Relaxed crystal structures

NaTaF6 (R-3), relaxed in r2SCAN:
{"group": "R-3", "cell": {"a": 5.671, "c": 14.582}, "sites": [["Ta", "3a", 0, 0, 0], ["Na", "3b", 0, 0, 0.5], ["F", "18f", 0.2306, 0.3034, 0.0756]]}

NaVF6 (R-3), relaxed in r2SCAN:
{"group": "R-3", "cell": {"a": 5.25, "c": 14.323}, "sites": [["V", "3a", 0, 0, 0], ["Na", "3b", 0, 0, 0.5], ["F", "18f", 0.2635, 0.2883, 0.0719]]}

NaSb2F7 (C2), relaxed in r2SCAN:
{"group": "C2", "cell": {"a": 7.47, "b": 4.821, "c": 8.979, "beta": 91.05}, "sites": [["Na", "2a", 0, 0, 0], ["Sb", "4c", 0.3472, -0.0702, 0.3009], ["F", "4c", 0.2956, 0.8428, 0.0879], ["F", "4c", 0.4357, 0.2786, 0.2259], ["F", "4c", 0.5852, 0.7767, 0.2574], ["F", "2b", 0, 0.5901, 0.5]]}

NaAs2F7 (C2), relaxed in r2SCAN:
{"group": "C2", "cell": {"a": 7.558, "b": 4.929, "c": 8.336, "beta": 89.48}, "sites": [["Na", "2a", 0, 0, 0], ["As", "4c", 0.353, 0.9218, 0.3015], ["F", "4c", 0.2793, 0.8283, 0.0996], ["F", "4c", 0.4189, 0.2357, 0.2239], ["F", "4c", 0.5528, 0.7581, 0.25], ["F", "2b", 0, 0.5567, 0.5]]}

NaSbAsF7 (P1), relaxed in r2SCAN:
{"group": "P1", "cell": {"a": 4.426, "b": 4.571, "c": 8.624, "alpha": 89.76, "beta": 89.65, "gamma": 66.21}, "sites": [["Na", "1a", 0, 0, 0], ["Sb", "1a", 0.4169, 0.2609, 0.3038], ["As", "1a", 0.7238, 0.568, 0.7026], ["F", "1a", 0.4498, 0.1172, 0.0822], ["F", "1a", 0.1622, 0.6817, 0.2213], ["F", "1a", 0.8189, 0.3185, 0.2422], ["F", "1a", 0.4453, 0.5578, 0.4959], ["F", "1a", 0.8817, 0.5501, 0.8969], ["F", "1a", 0.3309, 0.8183, 0.7692], ["F", "1a", 0.6732, 0.2146, 0.7461]]}

NaTeF5 (Cm), relaxed in r2SCAN:
{"group": "Cm", "cell": {"a": 6.847, "b": 5.739, "c": 5.61, "beta": 103.63}, "sites": [["Na", "2a", 0, 0, 0], ["Te", "2a", 0.4253, 0, 0.4438], ["F", "2a", 0.1462, 0, 0.4334], ["F", "4b", 0.316, 0.2311, 0.1783], ["F", "4b", 0.4138, 0.2363, 0.6928]]}

NaTeF5 (Cm), relaxed in PBEsol:
{"group": "Cm", "cell": {"a": 7.059, "b": 5.779, "c": 5.675, "beta": 104.08}, "sites": [["Na", "2a", 0, 0, 0], ["Te", "2a", 0.4232, 0, 0.4429], ["F", "2a", 0.1507, 0, 0.4308], ["F", "4b", 0.3195, 0.231, 0.1782], ["F", "4b", 0.4159, 0.237, 0.6907]]}
